Relaxed surfaces of Ti4As3 (I-43d)

Miller indices refer to the conventional cell with roughly a = 7.7 Å. A slab's termination, or an adsorbate's site, needn't be the most stable one. Unless it was free, the lattice is the bulk crystal's, which may come from another functional.

A (310) slab (24 As and 32 Ti atoms), relaxed in RPBE with the first 24 atoms held:
56
Lattice="7.7493 0 0 -3.8746 12.2527 0 0 0 23.8278" pbc="T T F"
Ti 3.293 5.758 9.983
Ti 1.355 11.885 9.983
As 0.969 4.288 10.107
Ti 3.293 2.819 10.23
Ti -2.519 8.945 10.23
As 5.812 2.144 10.413
Ti 0.582 6.862 10.351
As 3.875 11.334 10.413
Ti -1.355 11.517 11.088
As 2.906 7.964 11.332
Ti -1.355 4.412 11.577
As 1.937 1.532 12.251
As 3.875 4.595 12.251
Ti 0.582 9.066 12.313
Ti 7.167 0.857 12.434
Ti 5.23 6.984 12.434
As 0.969 11.64 12.557
Ti 1.355 4.044 12.681
Ti 3.293 10.17 12.681
Ti 4.457 1.961 12.802
As 0 6.433 12.864
As -1.937 9.496 12.864
Ti 2.519 6.616 13.538
As -0.969 3.063 13.783
As -0.065 2.327 7.231
As 1.82 11.254 7.271
As -2.704 9.28 7.444
As 4.043 4.044 7.684
Ti 1.542 4.364 7.744
Ti 4.382 6.744 7.678
As 1.835 6.938 7.776
Ti 5.316 1.542 7.924
Ti -0.562 10.747 7.908
Ti -0.609 7.745 8.024
Ti -3.547 11.863 7.956
As 2.75 0.768 8.698
Ti 6.396 4.147 8.718
Ti 2.571 9.205 8.923
As -1.944 6.438 9.827
Ti 0.53 1.712 9.858
As 0.071 9.446 9.878
Ti -1.428 11.744 13.992
Ti 1.336 2.133 14.746
Ti 4.396 4.208 14.712
Ti -0.453 8.27 14.766
As 2.081 8.884 14.796
Ti -0.457 5.2 14.965
Ti 1.214 11.294 15.046
As 3.845 12.044 15.008
Ti 4.638 9.423 15.192
As 5.168 6.702 15.392
As 3.752 1.42 15.49
As 1.952 4.555 15.53
Ti 6.181 1.733 15.681
Ti 2.753 6.839 16.139
As -0.944 10.327 16.241

A (310) slab (24 As and 32 Ti atoms), relaxed in RPBE with the first 28 atoms held:
56
Lattice="7.7493 0 0 -3.8746 12.2527 0 0 0 23.8278" pbc="T T F"
As -0.944 10.327 6.337
Ti 2.753 6.839 6.439
Ti 6.181 1.733 6.897
As 1.952 4.555 7.048
As 3.752 1.42 7.088
As 5.168 6.702 7.185
Ti 4.638 9.423 7.386
Ti 1.214 11.294 7.532
Ti -0.457 5.2 7.612
As 3.845 12.044 7.57
Ti 1.336 2.133 7.832
Ti -0.453 8.27 7.812
As 2.081 8.884 7.782
Ti 4.396 4.208 7.866
Ti -1.428 11.744 8.586
As -0.969 3.063 8.795
Ti 2.519 6.616 9.04
As 0 6.433 9.714
As -1.937 9.496 9.714
Ti 4.457 1.961 9.776
Ti 1.355 4.044 9.897
Ti 3.293 10.17 9.897
As 0.969 11.64 10.02
Ti 7.167 0.857 10.144
Ti 5.23 6.984 10.144
As 1.937 1.532 10.327
As 3.875 4.595 10.327
Ti 0.582 9.066 10.265
Ti -1.368 4.42 10.97
As 2.903 7.991 11.296
Ti -1.346 11.53 11.576
As 5.804 2.158 12.145
Ti 0.605 6.857 12.211
As 3.878 11.296 12.197
Ti 3.309 2.815 12.388
As 0.993 4.281 12.397
Ti -2.522 8.961 12.441
Ti 3.349 5.759 12.586
Ti 1.39 11.898 12.596
Ti 0.53 1.709 12.726
As 0.085 9.447 12.707
As -1.914 6.45 12.75
Ti 2.574 9.21 13.705
Ti 6.422 4.156 13.837
As 2.756 0.777 13.914
Ti -0.582 7.744 14.562
Ti -3.52 11.863 14.636
Ti 5.34 1.557 14.652
Ti -0.542 10.747 14.683
Ti 1.568 4.352 14.774
As 1.857 6.92 14.799
As 4.073 4.051 14.888
Ti 4.408 6.748 14.903
As -2.676 9.28 15.194
As -0.047 2.346 15.341
As 1.837 11.275 15.32

A (310) slab with H added as an adsorbate (24 As, 1 H and 32 Ti atoms), relaxed in RPBE with the first 28 atoms held:
57
Lattice="7.7493 0 0 -3.8746 12.2527 0 0 0 23.8278" pbc="T T F"
As -0.944 10.327 6.337
Ti 2.753 6.839 6.439
Ti 6.181 1.733 6.897
As 1.952 4.555 7.048
As 3.752 1.42 7.088
As 5.168 6.702 7.185
Ti 4.638 9.423 7.386
Ti 1.214 11.294 7.532
Ti -0.457 5.2 7.612
As 3.845 12.044 7.57
Ti 1.336 2.133 7.832
Ti -0.453 8.27 7.812
As 2.081 8.884 7.782
Ti 4.396 4.208 7.866
Ti -1.428 11.744 8.586
As -0.969 3.063 8.795
Ti 2.519 6.616 9.04
As 0 6.433 9.714
As -1.937 9.496 9.714
Ti 4.457 1.961 9.776
Ti 1.355 4.044 9.897
Ti 3.293 10.17 9.897
As 0.969 11.64 10.02
Ti 7.167 0.857 10.144
Ti 5.23 6.984 10.144
As 1.937 1.532 10.327
As 3.875 4.595 10.327
Ti 0.582 9.066 10.265
Ti -1.365 4.414 10.97
As 2.901 7.993 11.3
Ti -1.338 11.531 11.578
As 5.805 2.161 12.14
Ti 0.605 6.852 12.216
As 3.88 11.306 12.187
Ti 3.305 2.817 12.381
As 0.991 4.282 12.395
Ti -2.523 8.973 12.438
Ti 3.34 5.755 12.583
Ti 1.395 11.911 12.596
Ti 0.529 1.721 12.73
As -1.924 6.456 12.715
As 0.084 9.441 12.719
Ti 2.576 9.222 13.706
Ti 6.421 4.168 13.829
As 2.764 0.779 13.905
Ti 5.358 1.566 14.649
Ti -0.617 7.692 14.63
Ti -3.522 11.884 14.622
Ti -0.543 10.748 14.679
Ti 1.586 4.39 14.765
As 1.873 6.938 14.79
As 4.062 4.027 14.853
Ti 4.475 6.762 14.918
As -2.701 9.333 15.171
As -0.033 2.371 15.341
As 1.839 11.286 15.319
H -1.584 6.469 15.686

A (310) slab with H added as an adsorbate (24 As, 1 H and 32 Ti atoms), relaxed in RPBE with the first 28 atoms held:
57
Lattice="7.7493 0 0 -3.8746 12.2527 0 0 0 23.8278" pbc="T T F"
As -0.065 2.327 5.981
As 1.82 11.254 6.021
As -2.704 9.28 6.194
As 4.043 4.044 6.434
Ti 4.382 6.744 6.428
Ti 1.542 4.364 6.494
As 1.835 6.938 6.526
Ti 5.316 1.542 6.674
Ti -0.562 10.747 6.658
Ti -3.547 11.863 6.706
Ti -0.609 7.745 6.774
As 2.75 0.768 7.448
Ti 6.396 4.147 7.468
Ti 2.571 9.205 7.673
Ti 0.53 1.712 8.608
As -1.944 6.438 8.577
As 0.071 9.446 8.628
Ti 3.293 5.758 8.733
Ti 1.355 11.885 8.733
As 0.969 4.288 8.857
Ti 3.293 2.819 8.98
Ti -2.519 8.945 8.98
Ti 0.582 6.862 9.101
As 5.812 2.144 9.163
As 3.875 11.334 9.163
Ti -1.355 11.517 9.838
As 2.906 7.964 10.082
Ti -1.355 4.412 10.327
As 1.912 1.512 10.978
As 3.874 4.602 11.01
Ti 0.659 9.066 11.115
Ti 7.139 0.845 11.26
Ti 5.203 6.97 11.28
As 0.954 11.643 11.295
Ti 1.37 4.01 11.394
Ti 3.362 10.19 11.434
As 0.019 6.436 11.575
As -1.886 9.451 11.598
Ti 4.404 1.957 11.661
Ti 2.517 6.609 12.299
As -0.991 3.162 12.516
Ti -1.446 11.723 12.727
Ti 1.312 2.105 13.477
Ti 4.384 4.236 13.468
As 2.105 8.916 13.491
Ti -0.378 8.184 13.611
Ti -0.414 5.356 13.781
Ti 1.202 11.301 13.78
As 3.833 12.033 13.766
Ti 4.651 9.405 13.928
As 4.998 6.72 14.127
As 1.941 4.474 14.242
As 3.718 1.397 14.286
Ti 6.156 1.739 14.364
Ti 2.406 6.828 14.878
H 0.33 6.866 14.889
As -0.953 10.315 14.98

A (310) slab with H added as an adsorbate (24 As, 1 H and 32 Ti atoms), relaxed in RPBE with the first 28 atoms held:
57
Lattice="7.7493 0 0 -3.8746 12.2527 0 0 0 23.8278" pbc="T T F"
As -0.065 2.327 5.981
As 1.82 11.254 6.021
As -2.704 9.28 6.194
As 4.043 4.044 6.434
Ti 4.382 6.744 6.428
Ti 1.542 4.364 6.494
As 1.835 6.938 6.526
Ti 5.316 1.542 6.674
Ti -0.562 10.747 6.658
Ti -3.547 11.863 6.706
Ti -0.609 7.745 6.774
As 2.75 0.768 7.448
Ti 6.396 4.147 7.468
Ti 2.571 9.205 7.673
Ti 0.53 1.712 8.608
As -1.944 6.438 8.577
As 0.071 9.446 8.628
Ti 3.293 5.758 8.733
Ti 1.355 11.885 8.733
As 0.969 4.288 8.857
Ti 3.293 2.819 8.98
Ti -2.519 8.945 8.98
Ti 0.582 6.862 9.101
As 5.812 2.144 9.163
As 3.875 11.334 9.163
Ti -1.355 11.517 9.838
As 2.906 7.964 10.082
Ti -1.355 4.412 10.327
As 1.923 1.5 11.021
As 3.852 4.597 11.015
Ti 0.682 9.11 11.096
Ti 7.157 0.826 11.238
As 0.956 11.662 11.287
Ti 1.358 3.978 11.384
Ti 3.392 10.201 11.442
As -0.102 6.479 11.519
Ti 5.086 6.92 11.547
As -1.874 9.425 11.593
Ti 4.408 1.954 11.669
Ti 2.325 6.57 12.186
As 6.746 3.089 12.485
Ti -1.409 11.702 12.746
Ti 4.48 4.311 13.452
Ti -0.354 8.278 13.499
As 2.172 8.868 13.504
Ti 1.299 2.094 13.606
Ti -0.334 5.21 13.626
As 3.856 11.923 13.653
Ti 1.238 11.268 13.758
Ti 4.743 9.362 13.947
As 2.036 4.574 14.185
As 3.771 1.431 14.304
Ti 6.296 1.661 14.406
As 5.476 6.652 14.427
Ti 3.015 6.81 14.694
As -0.878 10.327 14.991
H 0.171 2.198 15.146

A (310) slab with CO added as an adsorbate (24 As, 1 C, 1 O and 32 Ti atoms), relaxed in RPBE with the first 28 atoms held:
58
Lattice="7.7493 0 0 -3.8746 12.2527 0 0 0 23.8278" pbc="T T F"
As -0.065 2.327 5.981
As 1.82 11.254 6.021
As -2.704 9.28 6.194
As 4.043 4.044 6.434
Ti 4.382 6.744 6.428
Ti 1.542 4.364 6.494
As 1.835 6.938 6.526
Ti 5.316 1.542 6.674
Ti -0.562 10.747 6.658
Ti -3.547 11.863 6.706
Ti -0.609 7.745 6.774
As 2.75 0.768 7.448
Ti 6.396 4.147 7.468
Ti 2.571 9.205 7.673
Ti 0.53 1.712 8.608
As -1.944 6.438 8.577
As 0.071 9.446 8.628
Ti 3.293 5.758 8.733
Ti 1.355 11.885 8.733
As 0.969 4.288 8.857
Ti 3.293 2.819 8.98
Ti -2.519 8.945 8.98
Ti 0.582 6.862 9.101
As 5.812 2.144 9.163
As 3.875 11.334 9.163
Ti -1.355 11.517 9.838
As 2.906 7.964 10.082
Ti -1.355 4.412 10.327
As 1.913 1.523 10.976
As 3.879 4.621 11.019
Ti 0.639 9.03 11.112
Ti 7.16 0.777 11.216
Ti 5.228 6.976 11.263
As 0.97 11.625 11.301
Ti 1.39 4.038 11.407
Ti 3.355 10.162 11.445
Ti 4.388 1.949 11.598
As -1.89 9.48 11.6
As -0.003 6.386 11.655
Ti 2.471 6.651 12.317
As 6.768 3.024 12.411
Ti -1.474 11.768 12.753
Ti 1.384 2.17 13.488
Ti 4.392 4.2 13.476
Ti -0.431 8.245 13.519
As 2.103 8.921 13.594
Ti 1.242 11.352 13.782
As 3.839 12.123 13.801
Ti 4.676 9.437 13.941
Ti -0.571 4.92 14.007
As 5.18 6.74 14.139
As 3.798 1.463 14.224
As 1.971 4.615 14.228
Ti 6.265 2.017 14.631
Ti 2.791 6.865 14.922
As -0.899 10.352 14.949
C -1.085 3.858 15.582
O 6.396 2.944 16.422

A (310) slab with CO added as an adsorbate (24 As, 1 C, 1 O and 32 Ti atoms), relaxed in RPBE with the first 28 atoms held:
58
Lattice="7.7493 0 0 -3.8746 12.2527 0 0 0 23.8278" pbc="T T F"
As -0.065 2.327 5.981
As 1.82 11.254 6.021
As -2.704 9.28 6.194
As 4.043 4.044 6.434
Ti 4.382 6.744 6.428
Ti 1.542 4.364 6.494
As 1.835 6.938 6.526
Ti 5.316 1.542 6.674
Ti -0.562 10.747 6.658
Ti -3.547 11.863 6.706
Ti -0.609 7.745 6.774
As 2.75 0.768 7.448
Ti 6.396 4.147 7.468
Ti 2.571 9.205 7.673
Ti 0.53 1.712 8.608
As -1.944 6.438 8.577
As 0.071 9.446 8.628
Ti 3.293 5.758 8.733
Ti 1.355 11.885 8.733
As 0.969 4.288 8.857
Ti 3.293 2.819 8.98
Ti -2.519 8.945 8.98
Ti 0.582 6.862 9.101
As 5.812 2.144 9.163
As 3.875 11.334 9.163
Ti -1.355 11.517 9.838
As 2.906 7.964 10.082
Ti -1.355 4.412 10.327
As 1.905 1.517 10.975
As 3.881 4.606 11.001
Ti 0.666 9.036 11.116
Ti 7.134 0.827 11.258
Ti 5.22 6.979 11.298
As 0.95 11.63 11.298
Ti 1.384 4.028 11.387
Ti 3.351 10.176 11.427
As 0.025 6.419 11.613
As -1.891 9.467 11.585
Ti 4.403 1.951 11.655
Ti 2.527 6.633 12.269
As -0.987 3.153 12.495
Ti -1.45 11.737 12.721
Ti 1.312 2.126 13.471
Ti 4.38 4.217 13.454
As 2.123 8.914 13.474
Ti -0.447 5.3 13.823
Ti -0.346 8.087 13.774
Ti 1.204 11.308 13.782
As 3.835 12.042 13.783
Ti 4.662 9.431 13.927
As 4.931 6.725 14.079
As 1.951 4.492 14.22
As 3.72 1.405 14.279
Ti 6.161 1.757 14.358
Ti 2.323 6.833 15.018
As -0.948 10.34 14.986
C 0.269 7.23 15.415
O 0.865 6.838 16.468

A (310) slab with CO added as an adsorbate (24 As, 1 C, 1 O and 32 Ti atoms), relaxed in RPBE with the first 28 atoms held:
58
Lattice="7.7493 0 0 -3.8746 12.2527 0 0 0 23.8278" pbc="T T F"
As -0.944 10.327 6.337
Ti 2.753 6.839 6.439
Ti 6.181 1.733 6.897
As 1.952 4.555 7.048
As 3.752 1.42 7.088
As 5.168 6.702 7.185
Ti 4.638 9.423 7.386
Ti 1.214 11.294 7.532
Ti -0.457 5.2 7.612
As 3.845 12.044 7.57
Ti 1.336 2.133 7.832
Ti -0.453 8.27 7.812
As 2.081 8.884 7.782
Ti 4.396 4.208 7.866
Ti -1.428 11.744 8.586
As -0.969 3.063 8.795
Ti 2.519 6.616 9.04
As 0 6.433 9.714
As -1.937 9.496 9.714
Ti 4.457 1.961 9.776
Ti 1.355 4.044 9.897
Ti 3.293 10.17 9.897
As 0.969 11.64 10.02
Ti 7.167 0.857 10.144
Ti 5.23 6.984 10.144
As 1.937 1.532 10.327
As 3.875 4.595 10.327
Ti 0.582 9.066 10.265
Ti -1.367 4.408 10.976
As 2.942 7.978 11.298
Ti -1.336 11.515 11.556
As 5.762 2.153 12.135
Ti 0.688 6.843 12.199
As 3.881 11.312 12.173
Ti 3.281 2.82 12.396
As 0.963 4.273 12.45
Ti -2.52 8.99 12.416
Ti 3.408 5.727 12.621
Ti 1.391 11.899 12.587
Ti 0.489 1.711 12.718
As -1.859 6.487 12.668
As 0.105 9.442 12.701
Ti 2.568 9.255 13.658
As 2.709 0.747 13.897
Ti 6.212 4.219 13.954
Ti -3.569 11.836 14.621
Ti 5.246 1.512 14.652
Ti -0.417 7.615 14.678
Ti -0.566 10.721 14.652
As 3.767 3.981 14.827
As 2.125 6.982 14.775
Ti 1.063 4.637 14.902
Ti 4.804 6.547 15.07
As -2.663 9.281 15.162
As -0.144 2.262 15.307
As 1.806 11.246 15.322
C -0.946 5.569 15.398
O -1.287 6.536 16.287

A (310) slab (24 As and 32 Ti atoms), relaxed in RPBE with the first 28 atoms held:
56
Lattice="7.7493 0 0 -3.8746 12.2527 0 0 0 23.8278" pbc="T T F"
As -0.065 2.327 5.981
As 1.82 11.254 6.021
As -2.704 9.28 6.194
As 4.043 4.044 6.434
Ti 4.382 6.744 6.428
Ti 1.542 4.364 6.494
As 1.835 6.938 6.526
Ti 5.316 1.542 6.674
Ti -0.562 10.747 6.658
Ti -3.547 11.863 6.706
Ti -0.609 7.745 6.774
As 2.75 0.768 7.448
Ti 6.396 4.147 7.468
Ti 2.571 9.205 7.673
Ti 0.53 1.712 8.608
As -1.944 6.438 8.577
As 0.071 9.446 8.628
Ti 3.293 5.758 8.733
Ti 1.355 11.885 8.733
As 0.969 4.288 8.857
Ti 3.293 2.819 8.98
Ti -2.519 8.945 8.98
Ti 0.582 6.862 9.101
As 5.812 2.144 9.163
As 3.875 11.334 9.163
Ti -1.355 11.517 9.838
As 2.906 7.964 10.082
Ti -1.355 4.412 10.327
As 1.916 1.509 10.981
As 3.871 4.611 11.022
Ti 0.659 9.076 11.11
Ti 7.149 0.819 11.252
Ti 5.19 6.958 11.3
As 0.96 11.646 11.295
Ti 1.383 4.006 11.382
Ti 3.362 10.186 11.441
As -0.004 6.445 11.566
As -1.891 9.453 11.602
Ti 4.403 1.957 11.657
Ti 2.441 6.604 12.272
As 6.766 3.104 12.471
Ti -1.435 11.728 12.74
Ti 1.328 2.136 13.482
Ti 4.413 4.255 13.475
Ti -0.405 8.262 13.524
As 2.127 8.889 13.544
Ti -0.418 5.21 13.681
Ti 1.238 11.303 13.771
As 3.857 12.045 13.778
Ti 4.685 9.417 13.95
As 5.263 6.698 14.234
As 3.74 1.42 14.281
As 1.967 4.551 14.276
Ti 6.181 1.757 14.381
Ti 2.813 6.828 14.854
As -0.904 10.333 14.986
